Relaxed structures from a DFT study of Nb at the coincidence interface of Mo(110) with Ti-terminated TiN(111)

They can include metastable forms and reference structures, such as a clean host or a free molecule. Learned potentials proposed many of the starting structures, and made any amorphous part.

A periodic cell (Mo83N39NbTi52), relaxed in r2SCAN with the first 40 atoms held:
175
Lattice="7.2762 2.5725 0 -1.819 12.8626 0 1.4082 1.3979 23.1221" pbc="T T T"
N 3.259 3.461 18.85
N 6.189 3.461 18.849
N 0.016 13.747 18.849
N 1.681 6.017 18.855
N 4.643 6.024 18.851
N 7.595 6.029 18.851
N 3.031 8.578 18.867
N 5.992 8.583 18.862
N 7.358 11.148 18.868
N 1.496 11.155 18.86
N 4.421 11.15 18.865
N 2.935 13.741 18.851
N 5.852 13.734 18.855
Ti 1.846 2.611 20.042
Ti 4.768 2.605 20.049
Ti 3.209 5.189 20.025
Ti 6.176 5.189 20.032
Ti 1.546 7.737 20.031
Ti 4.521 7.745 20.024
Ti 7.502 7.755 20.022
Ti 2.92 10.304 20.05
Ti 5.861 10.306 20.041
Ti -0.001 10.304 20.053
Ti 1.472 12.885 20.053
Ti 4.369 12.88 20.054
Ti 5.852 15.462 20.052
Mo 3.229 3.897 22.427
Mo 5.931 3.897 22.409
Mo 2.426 6.517 22.389
Mo 5.132 6.501 22.402
Mo 7.82 6.482 22.423
Mo 1.534 9.121 22.399
Mo 4.26 9.118 22.399
Mo 6.982 9.105 22.392
Mo 0.562 11.66 22.371
Mo 3.323 11.675 22.378
Mo 6.073 11.687 22.39
Mo -0.437 14.193 22.389
Mo 2.311 14.204 22.375
Mo 5.072 14.217 22.37
Mo 0.954 1.243 1.492
Mo 0.057 3.822 1.522
Mo 2.776 3.82 1.514
Mo 5.5 3.818 1.504
Mo 1.894 6.395 1.507
Mo 4.615 6.395 1.519
Mo 0.981 8.974 1.469
Mo 3.714 8.972 1.479
Mo 6.445 8.969 1.49
Mo 0.051 11.543 1.465
Mo 2.785 11.547 1.463
Mo 5.521 11.548 1.466
Mo 1.865 14.107 1.482
Mo 4.595 14.111 1.471
Mo 1.879 2.535 3.72
Mo 4.603 2.536 3.715
Mo 0.969 5.109 3.719
Mo 3.7 5.109 3.725
Mo 6.429 5.106 3.723
Mo 0.06 7.684 3.708
Mo 2.787 7.684 3.711
Mo 5.515 7.683 3.716
Mo -0.85 10.256 3.692
Mo 1.881 10.256 3.696
Mo 4.609 10.256 3.7
Mo 0.963 12.829 3.7
Mo 3.696 12.828 3.697
Mo 5.51 15.4 3.708
Mo 1.882 6.399 5.948
Mo 4.609 6.395 5.947
Mo 0.966 8.974 5.925
Mo 3.7 8.97 5.929
Mo 6.432 8.968 5.936
Mo 0.059 11.546 5.933
Mo 2.783 11.548 5.926
Mo 5.512 11.544 5.931
Mo 1.885 14.116 5.947
Mo 4.612 14.116 5.94
Mo 0.974 1.253 5.953
Mo 0.06 3.825 5.954
Mo 2.788 3.825 5.958
Mo 5.518 3.825 5.958
Mo 0.045 7.686 8.138
Mo 2.761 7.675 8.138
Mo -0.835 10.267 8.14
Mo 1.884 10.263 8.131
Mo 4.609 10.265 8.12
Mo 1.886 2.535 8.191
Mo 4.619 2.541 8.185
Mo 0.958 5.102 8.178
Mo 3.692 5.102 8.184
Mo 6.431 5.103 8.186
Mo 5.501 7.679 8.168
Mo 0.982 12.84 8.163
Mo 3.713 12.839 8.154
Mo 5.531 15.409 8.178
Mo 1.024 1.271 10.408
Mo 2.771 3.811 10.407
Mo 5.536 3.83 10.41
Mo 4.562 6.342 10.386
Mo 1.81 6.351 10.38
Mo 7.295 6.367 10.399
Mo 6.401 8.931 10.383
Mo 0.888 8.968 10.388
Nb 3.648 8.954 10.395
Mo 0.127 11.587 10.361
Mo 2.808 11.6 10.357
Mo 5.503 11.563 10.371
Mo 1.959 14.147 10.399
Mo 4.695 14.157 10.381
Ti 1.81 2.598 12.729
Ti 4.706 2.595 12.73
Ti 0.347 5.174 12.739
Ti 3.274 5.178 12.729
Ti 6.188 5.171 12.731
Ti 1.42 12.879 12.739
Ti 4.358 12.873 12.746
Ti 5.786 15.452 12.731
Ti 1.705 7.742 12.755
Ti 4.678 7.74 12.762
Ti 0.042 10.294 12.755
Ti 3.013 10.312 12.78
Ti 6 10.305 12.76
N 3.257 1.738 13.933
N 1.777 4.327 13.92
N 4.698 4.321 13.924
N 7.616 4.314 13.93
N 0.225 6.901 13.916
N 3.178 6.903 13.918
N 6.124 6.901 13.919
N 1.572 9.461 13.932
N 4.538 9.469 13.927
N 0.009 12.021 13.934
N 2.945 12.027 13.937
N 5.893 12.029 13.931
N 4.359 14.595 13.934
Ti 3.223 3.462 15.129
Ti 6.149 3.457 15.129
Ti 1.702 6.043 15.135
Ti 4.641 6.041 15.134
Ti 7.572 6.038 15.132
Ti 0.137 8.605 15.14
Ti 3.09 8.611 15.142
Ti 6.035 8.616 15.138
Ti 1.512 11.17 15.137
Ti 4.463 11.172 15.139
Ti -0.02 13.743 15.128
Ti 2.911 13.74 15.128
Ti 5.847 13.74 15.13
N 1.793 2.597 16.387
N 4.72 2.597 16.39
N 3.198 5.169 16.384
N 6.137 5.169 16.385
N 1.63 7.74 16.393
N 4.582 7.74 16.389
N 7.53 7.741 16.385
N 0.066 10.311 16.4
N 3.008 10.313 16.4
N 5.956 10.313 16.397
N 1.477 12.885 16.397
N 4.407 12.884 16.399
N 5.827 15.458 16.393
Ti 1.748 4.311 17.649
Ti 3.122 6.873 17.643
Ti 6.075 6.879 17.645
Ti 4.503 9.437 17.648
Ti 7.449 9.44 17.645
Ti 4.693 4.314 17.652
Ti 7.632 4.314 17.655
Ti 1.563 9.437 17.65
Ti 0.047 12.021 17.654
Ti 2.974 12.016 17.653
Ti 5.904 12.013 17.652
Ti 1.47 14.603 17.657
Ti 4.398 14.598 17.655

A periodic cell (Mo83N39NbTi52), relaxed in r2SCAN with the first 40 atoms held:
175
Lattice="7.2762 2.5725 0 -1.819 12.8626 0 1.4082 1.3979 23.1221" pbc="T T T"
N 3.259 3.461 18.85
N 6.189 3.461 18.849
N 0.016 13.747 18.849
N 1.681 6.017 18.855
N 4.643 6.024 18.851
N 7.595 6.029 18.851
N 3.031 8.578 18.867
N 5.992 8.583 18.862
N 7.358 11.148 18.868
N 1.496 11.155 18.86
N 4.421 11.15 18.865
N 2.935 13.741 18.851
N 5.852 13.734 18.855
Ti 1.846 2.611 20.042
Ti 4.768 2.605 20.049
Ti 3.209 5.189 20.025
Ti 6.176 5.189 20.032
Ti 1.546 7.737 20.031
Ti 4.521 7.745 20.024
Ti 7.502 7.755 20.022
Ti 2.92 10.304 20.05
Ti 5.861 10.306 20.041
Ti -0.001 10.304 20.053
Ti 1.472 12.885 20.053
Ti 4.369 12.88 20.054
Ti 5.852 15.462 20.052
Mo 3.229 3.897 22.427
Mo 5.931 3.897 22.409
Mo 2.426 6.517 22.389
Mo 5.132 6.501 22.402
Mo 7.82 6.482 22.423
Mo 1.534 9.121 22.399
Mo 4.26 9.118 22.399
Mo 6.982 9.105 22.392
Mo 0.562 11.66 22.371
Mo 3.323 11.675 22.378
Mo 6.073 11.687 22.39
Mo -0.437 14.193 22.389
Mo 2.311 14.204 22.375
Mo 5.072 14.217 22.37
Mo 0.952 1.243 1.493
Mo 0.055 3.822 1.522
Mo 2.774 3.821 1.516
Mo 5.499 3.818 1.502
Mo 1.893 6.395 1.506
Mo 4.613 6.395 1.519
Mo 0.978 8.975 1.471
Mo 3.712 8.972 1.478
Mo 6.443 8.969 1.492
Mo 0.049 11.543 1.465
Mo 2.784 11.546 1.464
Mo 5.519 11.548 1.464
Mo 1.863 14.107 1.481
Mo 4.593 14.111 1.472
Mo 1.876 2.535 3.72
Mo 4.6 2.536 3.714
Mo 0.966 5.11 3.723
Mo 3.697 5.107 3.723
Mo 6.426 5.107 3.724
Mo 0.058 7.684 3.705
Mo 2.784 7.683 3.711
Mo 5.512 7.683 3.714
Mo -0.852 10.256 3.694
Mo 1.878 10.255 3.696
Mo 4.606 10.256 3.703
Mo 0.961 12.828 3.702
Mo 3.692 12.829 3.694
Mo 5.506 15.401 3.707
Mo 1.878 6.395 5.943
Mo 0.965 8.971 5.925
Mo 3.699 8.968 5.931
Mo 6.427 8.971 5.943
Mo 0.053 11.547 5.931
Mo 2.78 11.544 5.932
Mo 5.507 11.548 5.924
Mo 1.88 14.115 5.947
Mo 4.605 14.118 5.939
Mo 0.968 1.253 5.954
Mo 0.053 3.825 5.955
Mo 2.783 3.825 5.959
Mo 5.513 3.825 5.957
Mo 4.604 6.396 5.95
Mo 0.032 7.676 8.127
Mo -0.843 10.264 8.138
Mo 1.886 10.267 8.12
Mo 4.597 10.257 8.129
Mo 1.88 2.537 8.189
Mo 4.613 2.542 8.186
Mo 0.952 5.104 8.179
Mo 3.689 5.103 8.184
Mo 6.422 5.106 8.191
Mo 2.766 7.681 8.155
Mo 5.495 7.677 8.168
Mo 0.977 12.841 8.163
Mo 3.708 12.841 8.152
Mo 5.521 15.41 8.172
Mo 1.019 1.272 10.408
Mo 2.767 3.815 10.408
Mo 5.532 3.83 10.411
Mo 1.821 6.337 10.382
Mo 4.543 6.357 10.389
Mo 7.284 6.369 10.399
Mo 3.672 8.946 10.389
Mo 6.355 8.929 10.384
Nb 0.916 8.967 10.391
Mo 0.107 11.605 10.36
Mo 2.809 11.579 10.353
Mo 5.455 11.557 10.373
Mo 1.953 14.149 10.398
Mo 4.683 14.158 10.38
Ti 1.81 2.599 12.729
Ti 4.706 2.594 12.73
Ti 0.348 5.175 12.734
Ti 3.278 5.173 12.732
Ti 6.186 5.174 12.729
Ti 4.677 7.745 12.747
Ti 1.424 12.878 12.736
Ti 4.361 12.87 12.748
Ti 5.784 15.456 12.734
Ti 1.714 7.731 12.777
Ti 0.04 10.305 12.772
Ti 3.026 10.297 12.76
Ti 6.011 10.305 12.76
N 3.258 1.736 13.932
N 1.777 4.326 13.92
N 4.699 4.32 13.926
N 7.616 4.315 13.93
N 0.227 6.898 13.921
N 3.184 6.901 13.918
N 6.125 6.903 13.916
N 1.577 9.463 13.932
N 4.543 9.467 13.922
N 0.011 12.024 13.937
N 2.947 12.024 13.931
N 5.893 12.027 13.934
N 4.36 14.595 13.934
Ti 3.224 3.461 15.13
Ti 6.149 3.458 15.129
Ti 1.705 6.041 15.137
Ti 4.64 6.041 15.134
Ti 7.572 6.037 15.13
Ti 0.141 8.606 15.143
Ti 3.09 8.612 15.141
Ti 6.038 8.615 15.137
Ti 1.518 11.168 15.134
Ti 4.465 11.173 15.137
Ti -0.018 13.742 15.128
Ti 2.913 13.74 15.128
Ti 5.848 13.741 15.133
N 1.793 2.598 16.387
N 4.721 2.596 16.39
N 3.2 5.168 16.385
N 6.138 5.17 16.385
N 1.632 7.739 16.394
N 4.582 7.74 16.388
N 7.531 7.74 16.385
N 0.068 10.312 16.401
N 3.01 10.312 16.4
N 5.957 10.312 16.397
N 1.478 12.884 16.396
N 4.408 12.883 16.399
N 5.827 15.458 16.394
Ti 1.749 4.311 17.649
Ti 3.123 6.873 17.643
Ti 6.075 6.879 17.645
Ti 4.504 9.437 17.648
Ti 7.449 9.44 17.645
Ti 4.694 4.313 17.652
Ti 7.633 4.314 17.656
Ti 1.563 9.437 17.65
Ti 0.048 12.021 17.654
Ti 2.975 12.016 17.653
Ti 5.904 12.012 17.652
Ti 1.47 14.603 17.656
Ti 4.398 14.598 17.655

A periodic cell (Mo83N39NbTi52), relaxed in r2SCAN with the first 40 atoms held:
175
Lattice="7.2762 2.5725 0 -1.819 12.8626 0 1.4082 1.3979 23.1221" pbc="T T T"
N 3.259 3.461 18.85
N 6.189 3.461 18.849
N 0.016 13.747 18.849
N 1.681 6.017 18.855
N 4.643 6.024 18.851
N 7.595 6.029 18.851
N 3.031 8.578 18.867
N 5.992 8.583 18.862
N 7.358 11.148 18.868
N 1.496 11.155 18.86
N 4.421 11.15 18.865
N 2.935 13.741 18.851
N 5.852 13.734 18.855
Ti 1.846 2.611 20.042
Ti 4.768 2.605 20.049
Ti 3.209 5.189 20.025
Ti 6.176 5.189 20.032
Ti 1.546 7.737 20.031
Ti 4.521 7.745 20.024
Ti 7.502 7.755 20.022
Ti 2.92 10.304 20.05
Ti 5.861 10.306 20.041
Ti -0.001 10.304 20.053
Ti 1.472 12.885 20.053
Ti 4.369 12.88 20.054
Ti 5.852 15.462 20.052
Mo 3.229 3.897 22.427
Mo 5.931 3.897 22.409
Mo 2.426 6.517 22.389
Mo 5.132 6.501 22.402
Mo 7.82 6.482 22.423
Mo 1.534 9.121 22.399
Mo 4.26 9.118 22.399
Mo 6.982 9.105 22.392
Mo 0.562 11.66 22.371
Mo 3.323 11.675 22.378
Mo 6.073 11.687 22.39
Mo -0.437 14.193 22.389
Mo 2.311 14.204 22.375
Mo 5.072 14.217 22.37
Mo 0.956 1.244 1.494
Mo 0.058 3.822 1.522
Mo 2.778 3.821 1.515
Mo 5.503 3.818 1.502
Mo 1.896 6.396 1.505
Mo 4.617 6.396 1.519
Mo 0.982 8.975 1.471
Mo 3.717 8.972 1.478
Mo 6.447 8.97 1.492
Mo 0.052 11.544 1.464
Mo 2.787 11.547 1.464
Mo 5.522 11.549 1.465
Mo 1.867 14.107 1.481
Mo 4.597 14.111 1.472
Mo 1.883 2.533 3.719
Mo 4.608 2.536 3.715
Mo 0.973 5.11 3.721
Mo 3.704 5.107 3.721
Mo 6.433 5.108 3.726
Mo 0.064 7.684 3.705
Mo 2.791 7.684 3.714
Mo 5.519 7.684 3.716
Mo -0.845 10.255 3.695
Mo 1.884 10.257 3.694
Mo 4.613 10.257 3.7
Mo 0.967 12.828 3.702
Mo 3.699 12.829 3.695
Mo 5.514 15.399 3.708
Mo 1.888 6.395 5.941
Mo 0.972 8.97 5.933
Mo 3.702 8.973 5.929
Mo 6.434 8.97 5.935
Mo 0.066 11.545 5.934
Mo 2.791 11.548 5.929
Mo 5.517 11.548 5.925
Mo 1.891 14.116 5.946
Mo 4.618 14.117 5.941
Mo 0.98 1.253 5.954
Mo 0.067 3.822 5.951
Mo 2.795 3.825 5.957
Mo 5.524 3.825 5.958
Mo 4.614 6.399 5.954
Mo 0.06 7.693 8.128
Mo 5.496 7.672 8.149
Mo -0.828 10.265 8.143
Mo 1.894 10.266 8.13
Mo 4.61 10.261 8.131
Mo 1.897 2.533 8.185
Mo 4.626 2.539 8.186
Mo 0.965 5.105 8.177
Mo 3.7 5.1 8.183
Mo 6.435 5.102 8.187
Mo 2.776 7.687 8.152
Mo 0.991 12.839 8.167
Mo 3.72 12.838 8.153
Mo 5.538 15.408 8.177
Mo 1.03 1.271 10.408
Mo 2.783 3.808 10.408
Mo 5.541 3.826 10.41
Mo 1.857 6.351 10.378
Mo 4.552 6.356 10.384
Mo 7.315 6.352 10.394
Nb 6.385 8.943 10.394
Mo 0.938 8.976 10.386
Mo 3.618 8.953 10.388
Mo 0.141 11.587 10.363
Mo 2.829 11.581 10.354
Mo 5.505 11.586 10.375
Mo 1.966 14.145 10.399
Mo 4.703 14.156 10.382
Ti 1.812 2.596 12.731
Ti 4.707 2.594 12.73
Ti 0.348 5.172 12.748
Ti 3.275 5.175 12.733
Ti 6.185 5.176 12.728
Ti 4.665 7.745 12.748
Ti 1.421 12.876 12.736
Ti 4.353 12.875 12.749
Ti 5.786 15.454 12.731
Ti 1.692 7.742 12.753
Ti 0.038 10.297 12.757
Ti 3.018 10.297 12.757
Ti 5.99 10.323 12.786
N 3.257 1.736 13.933
N 1.776 4.326 13.922
N 4.698 4.322 13.924
N 7.615 4.315 13.928
N 0.222 6.902 13.923
N 3.175 6.905 13.913
N 6.119 6.904 13.918
N 1.571 9.462 13.927
N 4.533 9.467 13.928
N 0.009 12.021 13.934
N 2.943 12.023 13.932
N 5.889 12.033 13.938
N 4.358 14.596 13.935
Ti 3.223 3.462 15.131
Ti 6.148 3.458 15.128
Ti 1.7 6.045 15.136
Ti 4.638 6.042 15.133
Ti 7.571 6.038 15.132
Ti 0.137 8.605 15.144
Ti 3.086 8.611 15.138
Ti 6.035 8.615 15.14
Ti 1.512 11.17 15.133
Ti 4.458 11.174 15.141
Ti -0.02 13.743 15.128
Ti 2.909 13.741 15.128
Ti 5.846 13.74 15.131
N 1.792 2.597 16.387
N 4.72 2.597 16.39
N 3.197 5.17 16.384
N 6.135 5.17 16.384
N 1.629 7.741 16.393
N 4.579 7.741 16.388
N 7.53 7.741 16.386
N 0.066 10.312 16.401
N 3.006 10.312 16.399
N 5.954 10.313 16.398
N 1.476 12.884 16.396
N 4.406 12.885 16.4
N 5.826 15.459 16.393
Ti 1.748 4.311 17.648
Ti 3.122 6.874 17.644
Ti 6.074 6.879 17.645
Ti 4.502 9.437 17.648
Ti 7.448 9.441 17.646
Ti 4.693 4.314 17.652
Ti 7.632 4.315 17.655
Ti 1.562 9.438 17.651
Ti 0.047 12.021 17.654
Ti 2.974 12.017 17.653
Ti 5.904 12.013 17.653
Ti 1.47 14.603 17.656
Ti 4.398 14.599 17.656

A periodic cell (Mo83N39NbTi52), relaxed in r2SCAN with the first 40 atoms held:
175
Lattice="7.2762 2.5725 0 -1.819 12.8626 0 1.4082 1.3979 23.1221" pbc="T T T"
N 3.259 3.461 18.85
N 6.189 3.461 18.849
N 0.016 13.747 18.849
N 1.681 6.017 18.855
N 4.643 6.024 18.851
N 7.595 6.029 18.851
N 3.031 8.578 18.867
N 5.992 8.583 18.862
N 7.358 11.148 18.868
N 1.496 11.155 18.86
N 4.421 11.15 18.865
N 2.935 13.741 18.851
N 5.852 13.734 18.855
Ti 1.846 2.611 20.042
Ti 4.768 2.605 20.049
Ti 3.209 5.189 20.025
Ti 6.176 5.189 20.032
Ti 1.546 7.737 20.031
Ti 4.521 7.745 20.024
Ti 7.502 7.755 20.022
Ti 2.92 10.304 20.05
Ti 5.861 10.306 20.041
Ti -0.001 10.304 20.053
Ti 1.472 12.885 20.053
Ti 4.369 12.88 20.054
Ti 5.852 15.462 20.052
Mo 3.229 3.897 22.427
Mo 5.931 3.897 22.409
Mo 2.426 6.517 22.389
Mo 5.132 6.501 22.402
Mo 7.82 6.482 22.423
Mo 1.534 9.121 22.399
Mo 4.26 9.118 22.399
Mo 6.982 9.105 22.392
Mo 0.562 11.66 22.371
Mo 3.323 11.675 22.378
Mo 6.073 11.687 22.39
Mo -0.437 14.193 22.389
Mo 2.311 14.204 22.375
Mo 5.072 14.217 22.37
Mo 0.953 1.243 1.495
Mo 0.055 3.823 1.521
Mo 2.774 3.82 1.516
Mo 5.5 3.818 1.504
Mo 1.894 6.395 1.506
Mo 4.614 6.394 1.52
Mo 0.98 8.974 1.47
Mo 3.713 8.971 1.478
Mo 6.444 8.969 1.491
Mo 0.05 11.542 1.464
Mo 2.784 11.547 1.465
Mo 5.52 11.547 1.465
Mo 1.864 14.106 1.483
Mo 4.594 14.11 1.472
Mo 1.875 2.536 3.721
Mo 4.602 2.535 3.714
Mo 0.964 5.11 3.721
Mo 3.696 5.109 3.724
Mo 6.426 5.105 3.729
Mo 0.059 7.683 3.705
Mo 2.784 7.683 3.712
Mo 5.512 7.683 3.718
Mo -0.848 10.254 3.694
Mo 1.881 10.255 3.697
Mo 4.609 10.255 3.701
Mo 0.964 12.829 3.707
Mo 3.697 12.826 3.695
Mo 5.511 15.398 3.708
Mo 5.522 3.833 5.947
Mo 1.875 6.398 5.945
Mo 0.967 8.969 5.933
Mo 3.697 8.969 5.937
Mo 6.426 8.97 5.942
Mo 0.058 11.538 5.934
Mo 2.784 11.541 5.931
Mo 5.515 11.541 5.927
Mo 1.876 14.105 5.935
Mo 4.614 14.111 5.938
Mo 0.971 1.251 5.956
Mo 0.055 3.83 5.956
Mo 2.78 3.829 5.957
Mo 4.604 6.4 5.953
Mo 0.044 7.685 8.146
Mo -0.836 10.254 8.149
Mo 1.88 10.254 8.137
Mo 4.599 10.258 8.135
Mo 1.865 2.54 8.196
Nb 4.617 2.539 8.195
Mo 0.952 5.113 8.187
Mo 3.68 5.126 8.191
Mo 6.431 5.114 8.197
Mo 2.769 7.684 8.16
Mo 5.5 7.686 8.174
Mo 0.976 12.828 8.171
Mo 3.719 12.814 8.159
Mo 5.546 15.402 8.183
Mo 1.022 1.27 10.415
Mo 2.768 3.818 10.418
Mo 5.538 3.84 10.431
Mo 1.807 6.361 10.388
Mo 4.541 6.365 10.393
Mo 7.288 6.38 10.405
Mo 3.639 8.95 10.392
Mo 6.359 8.938 10.386
Mo 0.924 8.963 10.391
Mo 0.128 11.574 10.368
Mo 2.82 11.569 10.359
Mo 5.504 11.552 10.378
Mo 1.953 14.133 10.42
Mo 4.696 14.149 10.392
Ti 1.808 2.599 12.734
Ti 4.706 2.594 12.735
Ti 0.347 5.178 12.737
Ti 3.274 5.179 12.734
Ti 6.186 5.174 12.729
Ti 4.676 7.749 12.745
Ti 1.423 12.874 12.736
Ti 4.359 12.867 12.749
Ti 5.788 15.452 12.736
Ti 1.709 7.744 12.757
Ti 0.042 10.293 12.757
Ti 3.02 10.296 12.76
Ti 6.006 10.306 12.762
N 3.257 1.736 13.934
N 1.776 4.328 13.922
N 4.698 4.322 13.927
N 7.616 4.314 13.932
N 0.228 6.902 13.917
N 3.182 6.906 13.915
N 6.123 6.905 13.917
N 1.575 9.462 13.93
N 4.54 9.468 13.922
N 0.01 12.019 13.935
N 2.946 12.022 13.934
N 5.894 12.027 13.934
N 4.36 14.593 13.936
Ti 3.223 3.463 15.131
Ti 6.149 3.458 15.13
Ti 1.703 6.044 15.135
Ti 4.64 6.043 15.133
Ti 7.572 6.039 15.131
Ti 0.139 8.605 15.141
Ti 3.091 8.611 15.14
Ti 6.037 8.616 15.137
Ti 1.515 11.169 15.134
Ti 4.463 11.172 15.138
Ti -0.019 13.742 15.129
Ti 2.911 13.74 15.129
Ti 5.847 13.739 15.132
N 1.793 2.598 16.387
N 4.72 2.596 16.39
N 3.199 5.17 16.384
N 6.137 5.17 16.384
N 1.631 7.74 16.393
N 4.582 7.741 16.388
N 7.531 7.742 16.385
N 0.067 10.311 16.4
N 3.009 10.312 16.399
N 5.956 10.312 16.397
N 1.478 12.884 16.397
N 4.408 12.883 16.399
N 5.827 15.458 16.393
Ti 1.748 4.311 17.648
Ti 3.122 6.874 17.643
Ti 6.075 6.879 17.644
Ti 1.563 9.437 17.65
Ti 4.503 9.437 17.647
Ti 7.449 9.441 17.645
Ti 4.693 4.314 17.652
Ti 7.632 4.314 17.655
Ti 0.048 12.02 17.654
Ti 2.974 12.016 17.652
Ti 5.904 12.012 17.651
Ti 1.47 14.602 17.656
Ti 4.398 14.598 17.655

A periodic cell (Mo83N39NbTi52), relaxed in r2SCAN with the first 40 atoms held:
175
Lattice="7.2762 2.5725 0 -1.819 12.8626 0 1.4082 1.3979 23.1221" pbc="T T T"
N 3.259 3.461 18.85
N 6.189 3.461 18.849
N 0.016 13.747 18.849
N 1.681 6.017 18.855
N 4.643 6.024 18.851
N 7.595 6.029 18.851
N 3.031 8.578 18.867
N 5.992 8.583 18.862
N 7.358 11.148 18.868
N 1.496 11.155 18.86
N 4.421 11.15 18.865
N 2.935 13.741 18.851
N 5.852 13.734 18.855
Ti 1.846 2.611 20.042
Ti 4.768 2.605 20.049
Ti 3.209 5.189 20.025
Ti 6.176 5.189 20.032
Ti 1.546 7.737 20.031
Ti 4.521 7.745 20.024
Ti 7.502 7.755 20.022
Ti 2.92 10.304 20.05
Ti 5.861 10.306 20.041
Ti -0.001 10.304 20.053
Ti 1.472 12.885 20.053
Ti 4.369 12.88 20.054
Ti 5.852 15.462 20.052
Mo 3.229 3.897 22.427
Mo 5.931 3.897 22.409
Mo 2.426 6.517 22.389
Mo 5.132 6.501 22.402
Mo 7.82 6.482 22.423
Mo 1.534 9.121 22.399
Mo 4.26 9.118 22.399
Mo 6.982 9.105 22.392
Mo 0.562 11.66 22.371
Mo 3.323 11.675 22.378
Mo 6.073 11.687 22.39
Mo -0.437 14.193 22.389
Mo 2.311 14.204 22.375
Mo 5.072 14.217 22.37
Mo 0.953 1.243 1.494
Mo 0.055 3.822 1.522
Mo 2.775 3.82 1.516
Mo 5.5 3.818 1.506
Mo 1.894 6.394 1.508
Mo 4.614 6.396 1.518
Mo 0.979 8.974 1.47
Mo 3.712 8.972 1.479
Mo 6.444 8.97 1.491
Mo 0.05 11.543 1.467
Mo 2.784 11.546 1.463
Mo 5.52 11.548 1.466
Mo 1.864 14.106 1.482
Mo 4.594 14.11 1.471
Mo 1.878 2.535 3.72
Mo 4.604 2.534 3.715
Mo 0.965 5.112 3.72
Mo 3.697 5.107 3.729
Mo 6.425 5.109 3.724
Mo 0.058 7.684 3.706
Mo 2.784 7.684 3.712
Mo 5.51 7.684 3.716
Mo -0.849 10.255 3.695
Mo 1.88 10.255 3.697
Mo 4.608 10.256 3.7
Mo 0.965 12.826 3.701
Mo 3.697 12.827 3.696
Mo 5.51 15.401 3.714
Mo 0.964 1.243 5.942
Mo 2.791 3.834 5.947
Mo 1.878 6.4 5.947
Mo 0.967 8.971 5.933
Mo 3.697 8.971 5.937
Mo 6.424 8.972 5.939
Mo 0.058 11.541 5.936
Mo 2.787 11.543 5.929
Mo 5.513 11.544 5.931
Mo 1.887 14.111 5.945
Mo 4.61 14.11 5.941
Mo 0.051 3.829 5.953
Mo 5.515 3.825 5.96
Mo 4.604 6.403 5.951
Mo 0.046 7.685 8.145
Mo -0.841 10.257 8.147
Mo 1.882 10.259 8.137
Mo 4.601 10.258 8.137
Nb 1.882 2.538 8.199
Mo 4.634 2.536 8.192
Mo 0.945 5.129 8.184
Mo 3.695 5.114 8.193
Mo 6.406 5.111 8.196
Mo 2.771 7.689 8.16
Mo 5.495 7.689 8.176
Mo 0.989 12.816 8.17
Mo 3.713 12.83 8.161
Mo 5.522 15.4 8.183
Mo 1.015 1.261 10.429
Mo 2.771 3.826 10.429
Mo 5.533 3.83 10.418
Mo 1.807 6.362 10.386
Mo 4.542 6.37 10.394
Mo 7.286 6.375 10.41
Mo 6.359 8.94 10.39
Mo 0.925 8.966 10.39
Mo 3.639 8.952 10.393
Mo 0.13 11.578 10.366
Mo 2.821 11.571 10.362
Mo 5.504 11.554 10.374
Mo 1.959 14.142 10.409
Mo 4.692 14.145 10.388
Ti 1.81 2.598 12.735
Ti 4.708 2.593 12.735
Ti 0.348 5.178 12.738
Ti 3.276 5.177 12.731
Ti 6.184 5.175 12.733
Ti 4.675 7.748 12.746
Ti 1.424 12.872 12.74
Ti 4.359 12.869 12.747
Ti 5.788 15.451 12.731
Ti 1.709 7.744 12.755
Ti 0.041 10.292 12.756
Ti 3.021 10.296 12.762
Ti 6.006 10.306 12.762
N 3.258 1.735 13.934
N 1.777 4.328 13.922
N 4.698 4.321 13.927
N 7.616 4.315 13.931
N 0.228 6.902 13.916
N 3.182 6.905 13.915
N 6.123 6.904 13.917
N 1.575 9.461 13.93
N 4.54 9.468 13.923
N 0.01 12.019 13.935
N 2.946 12.022 13.934
N 5.893 12.027 13.933
N 4.359 14.593 13.935
Ti 3.224 3.462 15.131
Ti 6.15 3.457 15.13
Ti 1.704 6.044 15.135
Ti 4.64 6.042 15.133
Ti 7.572 6.039 15.132
Ti 0.139 8.604 15.141
Ti 3.09 8.611 15.139
Ti 6.037 8.615 15.137
Ti 1.515 11.168 15.135
Ti 4.463 11.173 15.138
Ti -0.019 13.742 15.129
Ti 2.911 13.739 15.129
Ti 5.848 13.739 15.13
N 1.793 2.598 16.387
N 4.721 2.596 16.39
N 3.199 5.17 16.384
N 6.137 5.17 16.384
N 1.631 7.74 16.393
N 4.582 7.741 16.388
N 7.531 7.741 16.385
N 0.067 10.311 16.4
N 3.009 10.312 16.399
N 5.956 10.312 16.397
N 1.478 12.883 16.397
N 4.408 12.883 16.399
N 5.827 15.457 16.393
Ti 1.748 4.311 17.648
Ti 3.122 6.874 17.642
Ti 6.075 6.879 17.644
Ti 1.563 9.437 17.65
Ti 4.503 9.437 17.647
Ti 7.449 9.441 17.645
Ti 4.694 4.314 17.652
Ti 7.632 4.314 17.655
Ti 0.048 12.02 17.654
Ti 2.974 12.016 17.653
Ti 5.904 12.012 17.652
Ti 1.47 14.602 17.656
Ti 4.398 14.598 17.655
